Relaxed point defects in Ba2BiInSe5 (Pnma)

Each is one defect in a periodic cell, named by the atoms that it adds and removes. Nearby atoms may have rearranged, and its site needn't be the most stable one. Unless it was free, the lattice is the bulk crystal's, which may come from another functional.

One Se vacancy (Ba16Bi8In8Se39, charge +2), relaxed in r2SCAN+rVV10:
71
Lattice="0 9.1806 9.5163 0 9.1806 -9.5163 -12.876 9.1806 0" pbc="T T T"
Se -10.17 16.16 -8.462
In -7.679 16.123 -7.942
Se -0.712 8.868 -7.847
Se -7.179 14.104 -6.394
Ba -10.603 13.807 -5.994
Se -3.531 11.476 -5.949
Ba -10.622 18.18 -5.77
Se -0.038 11.477 -5.324
Bi -6.078 11.476 -5.102
Bi -6.734 16.095 -4.488
Se -12.719 16.016 -4.256
Se -9.097 11.475 -3.77
Se -9.074 20.66 -3.659
Ba -2.262 9.236 -3.564
Ba -2.259 13.717 -3.567
Se -9.278 16.076 -3.591
Se -5.659 9.464 -3.173
In -11.569 11.473 -3.161
Se -5.657 13.485 -3.172
In -11.582 20.659 -3.19
Se -5.601 18.654 -3.077
Se -12.135 18.648 -1.669
Se -12.135 22.668 -1.668
In -5.297 11.473 -1.58
Se -12.041 13.41 -1.496
In -5.324 20.662 -1.527
Ba -8.602 9.156 -1.356
Ba -8.602 13.793 -1.356
Se -2.824 6.853 -1.168
Se -2.821 16.097 -1.169
Ba -8.736 18.407 -1.145
Ba -8.735 22.913 -1.14
Se -2.804 11.475 -1.012
Se -6.26 6.88 -0.496
Se -6.26 16.074 -0.501
Bi -0.296 6.897 -0.302
Bi -0.295 16.056 -0.296
Bi -0.228 2.297 0.174
Bi -12.592 20.657 0.258
Se -6.822 11.473 0.445
Se -6.586 20.659 0.598
Se -10.17 15.977 1.049
Se -10.054 20.658 1.131
Ba -4.17 4.699 1.215
Ba -4.186 9.129 1.165
Ba -4.185 13.823 1.161
Ba -4.169 18.253 1.214
Se -0.765 8.904 1.615
Se -0.764 14.047 1.62
In -7.679 16.013 1.568
Se -0.712 4.907 1.666
Se -7.223 8.951 3.145
Se -7.223 14 3.137
Se -7.181 18.032 3.116
In -1.27 6.918 3.183
In -1.269 16.036 3.185
Se -3.581 11.478 3.532
Ba -10.603 18.326 3.519
Se -3.761 6.914 3.718
Ba -10.619 13.954 3.743
Se -3.761 16.037 3.717
Se -0.144 11.475 4.312
Bi -6.071 11.48 4.5
Bi -6.736 16.039 5.018
Se -12.717 16.118 5.256
Ba -2.259 9.234 5.885
Ba -2.259 13.717 5.886
Se -9.278 16.057 5.923
Se -5.601 13.489 6.439
Se -12.041 18.721 8.024
Se -2.657 11.474 8.427

One Se vacancy (Ba16Bi8In8Se39, charge -2), relaxed in r2SCAN+rVV10:
71
Lattice="0 9.1806 9.5163 0 9.1806 -9.5163 -12.876 9.1806 0" pbc="T T T"
Se -10.166 16.118 -8.459
Se -0.723 9.35 -7.921
Se -7.164 14.12 -6.422
Ba -10.677 18.43 -5.969
Se -3.664 11.5 -5.931
Ba -10.548 13.915 -5.821
Bi -6.228 11.491 -5.053
Se -0.145 11.574 -5.083
Se -12.76 16.231 -4.682
Bi -6.712 16.099 -4.477
Ba -2.193 9.205 -3.755
Se -9.328 11.513 -3.752
Se -9.24 16.145 -3.602
Se -9.208 20.71 -3.596
Ba -2.247 13.726 -3.529
Se -5.719 9.475 -3.174
Se -5.732 13.452 -3.12
Se -5.714 18.628 -3.032
In -11.706 20.707 -2.92
Se -12.021 13.808 -2.047
In -5.156 11.436 -1.589
Se -12.128 18.54 -1.586
Se -12.186 22.738 -1.371
Ba -8.751 9.292 -1.278
Ba -8.749 13.702 -1.273
Se -2.739 6.858 -1.223
Se -2.667 11.423 -1.06
Se -2.853 16.091 -1.138
Ba -8.774 18.432 -1.124
Ba -8.755 22.92 -1.1
Bi -0.171 6.607 -0.468
Se -6.22 6.947 -0.477
Se -6.296 16.021 -0.513
Bi -0.349 16.305 -0.104
Bi -12.549 11.412 -0.015
Se -6.557 11.451 0.489
Bi -12.649 20.629 0.539
Se -6.585 20.683 0.499
Se -10.06 11.496 1.058
Se -10.205 16.062 1.108
Ba -4.131 4.656 1.157
Ba -4.086 13.756 1.221
Ba -4.106 18.314 1.158
Ba -4.066 9.149 1.266
Se -10.061 20.632 1.339
Se -0.735 4.766 1.581
In -7.669 6.976 1.565
In -7.693 16.004 1.552
Se -0.818 9.274 2.331
Se -0.824 13.063 2.644
In -1.12 15.731 2.634
In -1.145 6.847 3.067
Se -7.157 8.939 3.15
Se -7.159 14.009 3.101
Se -7.148 18.033 3.07
Se -3.623 16.066 3.544
Ba -10.606 13.761 3.595
Se -3.679 6.803 3.682
Se -3.686 11.457 3.723
Ba -10.532 18.227 3.695
Bi -6.204 11.468 4.599
Bi -6.646 16.031 4.978
Se -12.687 15.881 5.221
Ba -2.23 13.823 5.758
In -12.136 20.663 5.828
Ba -2.26 9.134 5.868
Se -9.178 16.027 5.912
Se -5.701 13.525 6.453
Se -12.074 18.618 7.657
In -5.151 11.498 7.955
Se -2.644 11.527 8.315

One Se vacancy (Ba16Bi8In8Se39, charge -1, atomic moments summing to 0.6 μB), loosely relaxed in r2SCAN+rVV10:
71
Lattice="0 9.1806 9.5163 0 9.1806 -9.5163 -12.876 9.1806 0" pbc="T T T"
Se -10.164 16.114 -8.446
Se -0.747 9.161 -7.878
Se -7.155 14.121 -6.421
Se -3.666 11.489 -5.926
Ba -10.527 13.919 -5.855
Ba -10.628 18.406 -5.931
Bi -6.223 11.477 -5.067
Se -0.144 11.538 -5.133
Bi -6.707 16.094 -4.47
Se -12.718 16.228 -4.473
Se -9.442 11.481 -3.762
Ba -2.219 9.231 -3.679
Ba -2.255 13.714 -3.561
Se -9.24 16.122 -3.592
Se -9.171 20.692 -3.63
Se -5.74 9.481 -3.166
Se -5.758 13.442 -3.135
Se -5.705 18.631 -3.037
In -11.673 20.699 -2.995
Se -12.094 13.676 -1.891
In -5.171 11.449 -1.583
Se -12.128 18.6 -1.56
Se -12.161 22.732 -1.456
Ba -8.746 9.277 -1.284
Ba -8.747 13.675 -1.276
Se -2.764 6.869 -1.189
Se -2.678 11.448 -1.063
Se -2.804 16.069 -1.114
Ba -8.754 18.43 -1.129
Ba -8.741 22.915 -1.122
Se -6.239 6.941 -0.496
Se -6.256 16.008 -0.526
Bi -0.209 6.659 -0.411
Bi -0.267 16.278 -0.241
Bi -12.542 11.452 0.021
Se -6.562 11.45 0.499
Bi -12.63 20.652 0.464
Se -6.604 20.684 0.5
Se -10.056 11.478 1.052
Se -10.172 16.029 1.06
Ba -4.146 4.653 1.166
Ba -4.072 9.147 1.247
Ba -4.073 13.757 1.242
Ba -4.144 18.312 1.156
Se -10.066 20.654 1.311
In -7.662 15.983 1.537
Se -0.742 4.784 1.602
In -7.658 6.975 1.566
Se -0.78 9.233 2.172
Se -0.808 13.373 2.461
In -1.116 15.954 2.845
In -1.164 6.868 3.082
Se -7.143 14.002 3.107
Se -7.158 18.024 3.056
Se -7.151 8.937 3.156
Ba -10.596 13.759 3.575
Se -3.638 16.1 3.589
Ba -10.533 18.214 3.632
Se -3.689 6.82 3.684
Se -3.605 11.443 3.711
Bi -6.137 11.468 4.575
Bi -6.675 16.035 4.985
Se -12.69 15.908 5.216
Ba -2.261 13.814 5.798
In -12.206 20.644 5.815
Ba -2.296 9.125 5.89
Se -9.206 16.022 5.896
Se -5.678 13.525 6.441
Se -12.124 18.562 7.716
In -5.166 11.501 7.961
Se -2.661 11.495 8.365

One Ba vacancy (Ba15Bi8In8Se40, charge -2), relaxed in r2SCAN+rVV10:
71
Lattice="0 9.1806 9.5163 0 9.1806 -9.5163 -12.876 9.1806 0" pbc="T T T"
Se -10.198 16.079 -8.454
Se -0.749 8.886 -7.908
In -7.709 16.068 -7.943
Se -7.169 14.061 -6.402
Ba -10.576 13.759 -5.952
Se -3.617 11.46 -5.912
Ba -10.61 18.325 -5.948
Se -0.159 11.477 -5.261
Bi -6.182 11.439 -5.048
Bi -6.735 16.066 -4.473
Se -12.693 16.094 -4.276
Se -9.138 20.65 -3.711
Ba -2.259 9.234 -3.576
Se -9.051 11.598 -3.601
Ba -2.301 13.697 -3.593
Se -9.269 16.086 -3.616
In -11.634 20.674 -3.181
Se -5.685 9.465 -3.116
Se -5.695 13.477 -3.133
Se -5.675 18.646 -3.143
Se -12.11 13.423 -1.723
In -5.19 11.482 -1.577
Se -12.124 18.654 -1.631
Se -12.163 22.635 -1.608
Se -2.857 6.853 -1.203
Ba -8.726 9.254 -1.233
Se -2.878 16.077 -1.157
Ba -8.743 18.417 -1.159
Ba -8.707 22.885 -1.196
Ba -8.712 13.742 -1.144
Se -2.703 11.465 -1.041
Se -6.268 6.882 -0.476
Se -6.271 16.092 -0.447
Bi -0.315 6.863 -0.302
Bi -0.325 16.066 -0.343
Bi -12.537 11.516 0.239
Bi -12.477 20.622 0.373
Se -6.595 11.473 0.502
Se -6.561 20.636 0.515
Se -10.187 15.993 0.875
Se -9.94 20.721 1.091
Ba -4.15 4.642 1.197
Ba -4.189 9.102 1.173
Se -10.032 11.497 1.187
Ba -4.184 13.837 1.189
Ba -4.178 18.278 1.233
Se -0.859 8.878 1.569
Se -0.763 14.068 1.59
In -7.766 16.131 1.599
Se -0.755 4.893 1.65
Se -7.193 8.892 3.123
Se -7.225 14.079 3.119
In -1.199 6.944 3.207
In -1.222 16.057 3.163
Se -7.133 18.054 3.159
Se -3.623 11.476 3.569
Ba -10.635 14.022 3.577
Se -3.74 6.886 3.689
Se -3.712 16.037 3.729
Se -0.246 11.585 4.241
Bi -6.15 11.487 4.469
Bi -6.776 16.055 5.069
Se -12.815 15.972 5.359
Ba -2.235 9.251 5.921
Ba -2.242 13.707 5.947
Se -9.27 16.026 6
In -11.557 20.522 6.167
Se -5.67 13.456 6.402
In -5.171 11.448 7.947
Se -12.111 18.651 7.864
Se -2.682 11.456 8.481

One Ba vacancy (Ba15Bi8In8Se40, charge -1, atomic moments summing to 0.7 μB), relaxed in r2SCAN+rVV10:
71
Lattice="0 9.1806 9.5163 0 9.1806 -9.5163 -12.876 9.1806 0" pbc="T T T"
Se -10.186 16.075 -8.457
In -7.695 16.066 -7.953
Se -0.739 8.887 -7.908
Se -7.154 14.064 -6.405
Ba -10.602 18.319 -5.953
Se -3.615 11.462 -5.909
Ba -10.575 13.767 -5.947
Se -0.162 11.476 -5.267
Bi -6.176 11.449 -5.045
Bi -6.732 16.066 -4.478
Se -12.694 16.095 -4.267
Se -9.143 20.657 -3.718
Ba -2.271 9.237 -3.57
Se -9.057 11.593 -3.606
Ba -2.301 13.684 -3.586
Se -9.267 16.084 -3.623
In -11.637 20.663 -3.19
Se -5.699 9.462 -3.113
Se -5.693 13.479 -3.128
Se -5.686 18.651 -3.14
Se -12.113 13.427 -1.737
In -5.201 11.479 -1.57
Se -12.138 18.65 -1.629
Se -12.174 22.633 -1.62
Se -2.85 6.847 -1.192
Ba -8.733 9.269 -1.22
Ba -8.707 13.74 -1.164
Se -2.866 16.072 -1.172
Ba -8.743 18.417 -1.182
Ba -8.727 22.873 -1.19
Se -2.71 11.463 -1.033
Se -6.268 6.882 -0.501
Se -6.26 16.092 -0.454
Bi -0.308 6.853 -0.291
Bi -0.322 16.058 -0.328
Bi -12.541 11.524 0.223
Bi -12.476 20.624 0.357
Se -6.602 11.478 0.513
Se -6.577 20.637 0.526
Se -10.173 15.99 0.856
Se -9.944 20.704 1.103
Ba -4.142 4.643 1.21
Ba -4.18 9.103 1.187
Se -10.036 11.502 1.174
Ba -4.174 13.839 1.189
Ba -4.166 18.281 1.23
Se -0.837 8.886 1.569
Se -0.757 14.063 1.604
In -7.751 16.133 1.592
Se -0.738 4.89 1.664
Se -7.178 8.887 3.117
Se -7.227 14.087 3.127
In -1.166 6.953 3.213
In -1.223 16.062 3.171
Se -7.137 18.06 3.159
Se -3.625 11.481 3.574
Ba -10.628 13.991 3.558
Se -3.701 6.886 3.714
Se -3.716 16.045 3.729
Se -0.253 11.575 4.233
Bi -6.153 11.482 4.466
Bi -6.805 16.067 5.06
Se -12.786 15.972 5.376
Ba -2.251 9.267 5.93
Ba -2.255 13.703 5.945
Se -9.295 16.03 6.015
In -11.56 20.508 6.155
Se -5.695 13.465 6.396
In -5.193 11.459 7.949
Se -12.126 18.651 7.865
Se -2.703 11.464 8.493

One Bi vacancy (Ba16Bi7In8Se40, charge -3), relaxed in r2SCAN+rVV10:
71
Lattice="0 9.1806 9.5163 0 9.1806 -9.5163 -12.876 9.1806 0" pbc="T T T"
Se -10.198 15.97 -8.427
Se -0.724 9.103 -8.125
In -7.707 15.982 -7.904
Se -7.311 13.998 -6.301
Ba -10.654 18.486 -6.234
Se -3.699 11.477 -5.904
Ba -10.744 13.846 -5.584
Se -0.215 11.474 -5.205
Bi -6.212 11.477 -4.915
Bi -6.755 16.057 -4.456
Se -12.741 16.424 -4.444
Se -9.151 20.654 -3.735
Ba -2.295 9.277 -3.565
Ba -2.294 13.673 -3.565
Se -9.238 11.476 -3.467
Se -9.238 16.152 -3.52
Se -5.648 18.657 -3.21
In -11.644 20.654 -3.151
Se -5.693 9.457 -3.027
Se -5.692 13.497 -3.027
In -11.75 11.48 -2.462
Se -11.995 13.988 -2.108
In -5.154 11.476 -1.502
Se -12.114 18.69 -1.532
Se -12.115 22.618 -1.533
Se -2.805 6.869 -1.234
Se -2.807 16.082 -1.236
Ba -8.732 18.46 -1.158
Ba -8.732 22.85 -1.158
Ba -8.768 9.248 -1.066
Ba -8.768 13.707 -1.065
Se -2.65 11.475 -1.026
Se -6.254 6.793 -0.435
Se -6.254 16.159 -0.431
Bi -0.247 6.765 -0.335
Bi -0.248 16.186 -0.34
Bi -12.539 20.654 0.449
Se -6.539 20.654 0.387
Se -6.541 11.477 0.571
Se -10.208 11.478 0.906
Ba -4.115 4.596 1.109
Se -10.196 16.163 1.092
Ba -4.111 18.355 1.11
Ba -4.104 9.071 1.187
Ba -4.104 13.882 1.187
Se -0.725 4.664 1.393
Se -10.03 20.656 1.357
In -7.706 16.151 1.618
Se -0.788 8.869 1.799
Se -0.787 14.083 1.793
In -1.262 6.615 2.987
In -1.264 16.334 2.984
Se -7.184 8.847 3.101
Se -7.182 14.105 3.106
Se -7.312 18.134 3.222
Ba -10.654 13.648 3.285
Se -3.565 11.477 3.541
Se -3.754 6.768 3.638
Se -3.756 16.183 3.639
Ba -10.745 18.286 3.933
Bi -6.111 11.475 4.39
Se -0.092 11.477 4.658
Se -12.741 15.708 5.076
Bi -6.755 16.075 5.066
Ba -2.161 9.162 5.796
Ba -2.161 13.791 5.797
Se -9.239 15.981 5.999
Se -5.648 13.474 6.306
Se -11.995 18.152 7.406
In -5.069 11.475 7.839
Se -2.597 11.476 8.373

One Bi vacancy (Ba16Bi7In8Se40, charge -2, atomic moments summing to 0.6 μB), relaxed in r2SCAN+rVV10:
71
Lattice="0 9.1806 9.5163 0 9.1806 -9.5163 -12.876 9.1806 0" pbc="T T T"
Se -10.191 15.997 -8.432
Se -0.677 9.118 -8.098
In -7.699 15.988 -7.921
In -1.244 7.172 -6.506
Se -7.29 14.007 -6.314
Ba -10.603 18.389 -6.079
Se -3.677 11.477 -5.874
Ba -10.746 13.842 -5.642
Se -0.169 11.474 -5.236
Bi -6.205 11.476 -4.941
Bi -6.732 16.072 -4.476
Se -12.754 16.389 -4.396
Se -9.15 20.656 -3.719
Se -9.252 16.201 -3.591
Ba -2.304 9.281 -3.528
Se -9.23 11.477 -3.535
Ba -2.304 13.67 -3.527
Se -5.649 18.657 -3.198
In -11.65 20.654 -3.147
Se -5.721 9.458 -3.027
Se -5.72 13.494 -3.026
In -11.762 11.478 -2.655
Se -11.972 13.935 -2.076
In -5.314 11.474 -1.471
Se -12.163 18.698 -1.536
Se -12.163 22.611 -1.537
Se -2.806 6.853 -1.204
Ba -8.768 9.145 -1.21
Ba -8.766 13.809 -1.207
Se -2.807 16.099 -1.206
Ba -8.742 18.473 -1.154
Ba -8.741 22.84 -1.151
Se -2.809 11.474 -0.935
Se -6.266 6.786 -0.466
Se -6.266 16.169 -0.464
Bi -0.247 6.755 -0.321
Bi -0.247 16.196 -0.325
Bi -12.578 20.656 0.446
Se -6.547 20.655 0.402
Se -6.748 11.475 0.62
Se -9.805 11.476 0.997
Ba -4.103 4.584 1.123
Se -10.191 16.137 1.087
Ba -4.101 18.368 1.126
Ba -4.115 9.046 1.201
Ba -4.117 13.905 1.199
Se -10.059 20.656 1.322
Se -0.678 4.652 1.421
In -7.699 16.147 1.598
Se -0.786 8.831 1.773
Se -0.786 14.122 1.768
In -1.244 6.597 3.013
Se -7.145 8.845 3.091
Se -7.145 14.108 3.092
Se -7.291 18.123 3.207
Ba -10.602 13.743 3.438
Se -3.592 11.478 3.52
Se -3.737 6.754 3.66
Se -3.736 16.196 3.66
Ba -10.746 18.29 3.878
Bi -6.117 11.477 4.417
Se -0.134 11.477 4.544
Bi -6.732 16.059 5.044
Se -12.754 15.742 5.122
Ba -2.174 9.161 5.814
Ba -2.175 13.792 5.816
Se -9.252 15.929 5.927
Se -5.65 13.475 6.322
Se -11.973 18.2 7.437
In -5.073 11.474 7.857
Se -2.597 11.475 8.384

One In vacancy (Ba16Bi8In7Se40, charge -3), relaxed in r2SCAN+rVV10:
71
Lattice="0 9.1806 9.5163 0 9.1806 -9.5163 -12.876 9.1806 0" pbc="T T T"
Se -10.221 16.092 -8.399
Se -0.818 8.741 -7.955
In -7.733 16.114 -7.912
Se -7.189 14.098 -6.391
Se -3.604 11.477 -6.026
Ba -10.64 13.766 -5.97
Se -0.119 11.477 -5.461
Ba -10.668 18.428 -5.529
Bi -6.128 11.476 -5.118
Bi -6.742 16.069 -4.444
Se -12.733 15.885 -4.342
Ba -2.127 9.29 -3.772
Ba -2.128 13.66 -3.769
Se -9.153 11.474 -3.659
Se -9.052 20.658 -3.592
Se -9.258 15.976 -3.517
Se -5.618 9.478 -3.218
Se -5.62 13.472 -3.215
In -11.655 11.474 -2.973
Se -5.688 18.616 -3.002
Se -12.049 18.573 -2.054
Se -12.05 22.74 -2.054
In -5.193 11.473 -1.652
Se -12.144 13.434 -1.395
Se -2.806 7.023 -1.286
Se -2.804 15.93 -1.287
Ba -8.762 18.44 -1.195
Ba -8.762 22.876 -1.192
Ba -8.796 9.274 -1.102
Se -2.701 11.475 -1.115
Ba -8.798 13.675 -1.104
Bi -0.228 7.107 -0.471
Bi -0.227 15.844 -0.468
Se -6.272 6.986 -0.436
Se -6.274 15.967 -0.437
Bi -12.493 20.657 -0.333
Se -6.599 11.475 0.432
Se -6.592 20.657 0.567
Bi -12.599 11.474 0.839
Se -10.119 20.655 1.02
Ba -4.134 4.731 1.141
Se -10.221 16.038 1.117
Ba -4.133 18.221 1.143
Ba -4.136 9.209 1.22
Ba -4.141 13.741 1.22
Se -9.987 11.475 1.389
Se -0.711 9.06 1.524
Se -0.713 13.889 1.525
Se -0.819 5.029 1.556
In -7.734 16.017 1.605
In -1.229 7.04 3.057
In -1.229 15.907 3.058
Se -7.188 18.036 3.122
Se -7.241 8.919 3.194
Se -7.241 14.029 3.193
Ba -10.64 18.364 3.545
Se -3.731 6.951 3.675
Se -3.685 11.477 3.658
Se -3.732 16 3.674
Ba -10.669 13.706 3.984
Se -0.14 11.474 4.413
Bi -6.364 11.475 4.683
Bi -6.742 16.065 5.067
Se -12.734 16.245 5.174
Ba -2.281 9.264 5.971
Ba -2.281 13.686 5.972
Se -9.256 16.156 5.997
Se -5.69 13.518 6.513
In -5.173 11.476 8.021
Se -12.143 18.694 8.121
Se -2.68 11.475 8.519

One In vacancy (Ba16Bi8In7Se40, charge -2, atomic moments summing to 0.6 μB), relaxed in r2SCAN+rVV10:
71
Lattice="0 9.1806 9.5163 0 9.1806 -9.5163 -12.876 9.1806 0" pbc="T T T"
Se -10.193 16.089 -8.438
In -7.702 16.071 -7.937
Se -0.741 8.896 -7.82
Se -7.169 14.07 -6.395
Se -3.493 11.475 -5.964
Ba -10.621 13.787 -6.003
Ba -10.692 18.375 -5.637
Bi -6.046 11.475 -5.095
Se -0.099 11.476 -4.852
Bi -6.754 16.067 -4.466
Se -12.737 15.899 -4.313
Se -9.105 11.474 -3.708
Se -9.159 20.657 -3.675
Ba -2.214 9.218 -3.619
Ba -2.216 13.733 -3.619
Se -9.276 15.986 -3.559
Se -5.65 9.475 -3.171
Se -5.651 13.472 -3.17
In -11.607 11.475 -3.138
Se -5.738 18.63 -3.039
Se -12.102 18.574 -1.983
Se -12.103 22.741 -1.984
In -5.213 11.473 -1.602
Se -12.122 13.465 -1.575
Se -2.787 6.957 -1.182
Se -2.787 15.995 -1.181
Ba -8.762 18.449 -1.239
Ba -8.762 22.865 -1.239
Ba -8.752 9.257 -1.129
Ba -8.751 13.691 -1.131
Se -2.734 11.475 -1.023
Se -6.257 6.951 -0.469
Se -6.257 15.999 -0.47
Bi -0.202 7.122 -0.406
Bi -0.202 15.83 -0.406
Bi -12.518 20.657 -0.228
Bi -12.569 11.476 0.376
Se -6.638 11.473 0.464
Se -6.566 20.656 0.568
Se -10.095 20.657 1.002
Se -10.193 16.043 1.077
Ba -4.085 4.692 1.162
Ba -4.165 9.19 1.244
Ba -4.165 13.759 1.24
Ba -4.085 18.259 1.162
Se -10.066 11.476 1.312
Se -0.713 9.009 1.579
Se -0.713 13.943 1.579
In -7.701 16.06 1.578
Se -0.74 4.876 1.695
In -1.228 6.957 3.085
In -1.227 15.995 3.084
Se -7.169 18.062 3.119
Se -7.242 8.895 3.159
Se -7.243 14.052 3.156
Ba -10.619 18.345 3.512
Se -3.73 6.925 3.687
Se -3.718 11.476 3.664
Se -3.73 16.025 3.685
Ba -10.694 13.757 3.878
Se -0.153 11.475 4.305
Bi -6.403 11.475 4.637
Bi -6.754 16.064 5.046
Se -12.737 16.234 5.203
Ba -2.308 9.263 5.923
Ba -2.308 13.689 5.921
Se -9.275 16.143 5.956
Se -5.738 13.501 6.477
Se -12.123 18.666 7.941
In -5.198 11.475 7.993
Se -2.693 11.476 8.463

One interstitial Se atom (Ba16Bi8In8Se41, charge -2), loosely relaxed in r2SCAN+rVV10:
73
Lattice="0 9.1806 9.5163 0 9.1806 -9.5163 -12.876 9.1806 0" pbc="T T T"
Se -10.228 16.037 -8.315
In -7.73 16.096 -7.887
Se -0.866 9.245 -7.453
Se -7.119 14.053 -6.417
Se -3.564 11.494 -5.99
Ba -10.616 13.7 -5.977
Ba -10.893 18.119 -5.458
Bi -6.076 11.439 -5.11
Se -0.036 11.56 -4.907
Se -12.85 15.683 -4.484
Bi -6.593 15.988 -4.471
Ba -2.166 9.156 -3.764
Se -9.129 11.417 -3.717
Ba -2.132 13.786 -3.65
Se -9.145 15.992 -3.637
Se -9.134 20.674 -3.453
Se -5.595 9.436 -3.206
Se -5.554 13.454 -3.219
In -11.625 11.399 -3.117
Se -5.683 18.626 -3.085
In -11.628 20.553 -2.714
Se -11.87 17.939 -2.136
In -5.009 11.446 -1.702
Se -12.218 13.462 -1.689
Se -12.061 23.093 -1.666
Ba -8.547 13.763 -1.398
Se -2.808 6.89 -1.269
Se -2.523 11.41 -1.225
Se -2.808 16.068 -1.19
Ba -8.719 18.37 -1.142
Ba -8.728 22.954 -1.111
Ba -8.76 9.325 -1.045
Se -6.31 6.954 -0.457
Se -6.248 16.055 -0.474
Bi -0.247 6.926 -0.4
Bi -0.316 15.993 -0.154
Bi -12.472 20.797 0.071
Bi -0.017 2.273 0.245
Se -6.474 11.523 0.319
Se -6.557 20.665 0.56
Se -10.26 12.109 0.781
Ba -4.105 9.14 1.101
Ba -4.168 13.805 1.123
Se -10.188 16.055 1.066
Se -9.993 20.658 1.13
Ba -4.127 4.695 1.152
Ba -4.131 18.304 1.184
Se -0.699 9.017 1.458
Se -0.839 13.843 1.574
In -7.706 16 1.576
Se -0.817 4.785 1.726
Se -9.03 10.568 2.132
In -1.328 16.008 2.934
In -1.184 6.987 3.004
Se -7.194 18.044 3.092
Se -6.978 8.824 3.181
Se -7.223 14.024 3.152
Ba -10.598 18.301 3.519
Se -3.677 6.963 3.631
Se -3.692 11.468 3.565
Se -3.815 16.008 3.614
Ba -10.596 13.741 3.717
Se -0.151 11.358 4.308
Bi -6.232 11.455 4.512
Bi -6.758 16.076 5.046
Se -12.688 16.168 5.11
Ba -2.337 13.645 5.84
Ba -2.263 9.199 5.907
Se -9.266 16.106 5.97
Se -5.709 13.487 6.423
In -5.255 11.468 7.954
Se -12.16 18.574 7.969
Se -2.723 11.459 8.392

One interstitial Ba atom (Ba17Bi8In8Se40, charge +2), relaxed in r2SCAN+rVV10:
73
Lattice="0 9.1806 9.5163 0 9.1806 -9.5163 -12.876 9.1806 0" pbc="T T T"
Se -10.262 16.009 -8.51
Se -0.769 8.877 -7.953
In -7.8 15.914 -7.927
Se -7.204 13.965 -6.337
Ba -10.603 18.276 -6.005
Ba -10.612 13.829 -5.946
Se -3.685 11.477 -5.803
Se -0.211 11.477 -5.448
Bi -6.192 11.477 -4.831
Bi -6.773 16.023 -4.468
Se -12.724 16.043 -4.293
Se -9.225 20.657 -3.819
Ba -2.306 9.194 -3.677
Se -9.187 11.477 -3.69
Ba -2.304 13.757 -3.675
Se -9.318 16.051 -3.635
In -11.734 20.659 -3.36
In -11.674 11.476 -3.197
Se -5.894 18.655 -3.106
Se -5.735 9.454 -2.908
Se -5.734 13.5 -2.906
Se -12.05 18.612 -1.788
Se -12.051 22.705 -1.787
Se -12.136 13.471 -1.644
In -5.014 11.475 -1.468
Se -2.469 11.477 -1.402
Ba -8.731 18.462 -1.274
Ba -8.731 22.852 -1.273
Se -2.915 6.85 -1.205
Ba -8.762 9.153 -1.212
Ba -8.761 13.802 -1.211
Se -2.915 16.107 -1.207
Se -6.402 6.695 -0.513
Se -6.402 16.26 -0.514
Bi -0.356 6.827 -0.412
Bi -0.357 16.129 -0.411
Bi -12.265 20.658 0.051
Bi -12.46 11.476 0.326
Se -6.581 20.656 0.479
Se -5.919 11.478 0.888
Se -10.26 16.126 1.006
Ba -4.45 8.586 1.106
Se -9.867 11.477 1.084
Ba -4.45 14.367 1.101
Se -9.886 20.658 1.125
Ba -4.201 4.519 1.238
Ba -4.2 18.433 1.238
Se -0.726 8.816 1.535
Se -0.724 14.138 1.533
Se -0.769 4.898 1.563
In -7.798 16.219 1.59
Ba -2.31 11.477 1.711
Se -7.2 8.776 3.077
Se -7.199 14.175 3.076
In -1.265 6.879 3.157
In -1.263 16.074 3.156
Se -7.203 18.168 3.179
Ba -10.602 13.859 3.51
Ba -10.61 18.306 3.571
Se -3.754 6.84 3.742
Se -3.752 16.11 3.739
Se -0.174 11.478 4.214
Se -3.745 11.477 4.274
Bi -6.392 11.477 4.545
Bi -6.77 16.109 5.047
Se -12.724 16.092 5.224
Se -9.316 16.08 5.88
Ba -2.308 9.197 6.042
Ba -2.309 13.759 6.043
Se -5.894 13.481 6.41
In -5.188 11.477 7.902
Se -12.137 18.663 7.872
Se -2.708 11.478 8.515

One interstitial Ba atom (Ba17Bi8In8Se40, charge +1, atomic moments summing to 0.7 μB), loosely relaxed in r2SCAN+rVV10:
73
Lattice="0 9.1806 9.5163 0 9.1806 -9.5163 -12.876 9.1806 0" pbc="T T T"
Se -10.246 16.066 -8.462
Se -0.809 8.928 -7.884
In -7.781 16.015 -7.921
Se -7.205 14.024 -6.386
Se -3.599 11.476 -5.91
Ba -10.595 13.834 -5.919
Ba -10.688 18.26 -5.883
Se -0.222 11.474 -5.283
Bi -6.114 11.477 -5.016
Bi -6.784 16.026 -4.471
Se -12.804 15.933 -4.31
Se -9.08 11.478 -3.712
Se -9.205 20.658 -3.662
Ba -2.287 9.191 -3.646
Ba -2.286 13.76 -3.648
Se -9.302 16.021 -3.579
In -11.723 20.655 -3.201
Se -5.668 9.452 -3.098
In -11.517 11.476 -3.063
Se -5.667 13.503 -3.099
Se -5.834 18.657 -3.09
Se -12.05 18.315 -1.93
Se -12.051 22.997 -1.933
In -5.177 11.478 -1.582
Se -12.078 13.462 -1.575
Se -2.919 6.876 -1.194
Se -2.655 11.476 -1.152
Se -2.919 16.075 -1.195
Ba -8.73 18.412 -1.197
Ba -8.731 22.905 -1.196
Ba -8.726 9.244 -1.148
Ba -8.727 13.71 -1.148
Se -6.354 6.833 -0.483
Bi -0.334 6.789 -0.458
Se -6.354 16.121 -0.484
Bi -0.335 16.162 -0.461
Bi -12.057 20.658 -0.216
Bi -12.554 11.477 0.399
Se -6.584 11.477 0.488
Se -6.552 20.658 0.513
Ba -4.466 8.923 1.116
Ba -4.468 14.03 1.117
Se -10.246 16.068 1.055
Ba -4.174 4.601 1.195
Ba -4.174 18.353 1.194
Se -9.855 20.659 1.237
Se -10.025 11.477 1.267
Se -0.538 8.742 1.491
Se -0.536 14.211 1.491
Se -0.81 4.843 1.635
In -7.781 16.12 1.594
Ba -1.709 11.477 1.89
In -1.301 6.904 3.109
Se -7.257 8.858 3.123
Se -7.258 14.097 3.124
In -1.301 16.049 3.109
Se -7.205 18.112 3.129
Ba -10.689 13.874 3.635
Ba -10.596 18.301 3.595
Se -3.797 6.925 3.661
Se -3.796 16.029 3.662
Se -3.968 11.478 3.756
Se -0.146 11.476 4.456
Bi -6.528 11.478 4.601
Bi -6.783 16.11 5.044
Se -12.803 16.202 5.206
Se -9.302 16.116 5.936
Ba -2.39 9.226 5.98
Ba -2.39 13.727 5.98
Se -5.835 13.479 6.427
In -5.184 11.478 7.936
Se -12.077 18.671 7.942
Se -2.687 11.476 8.438
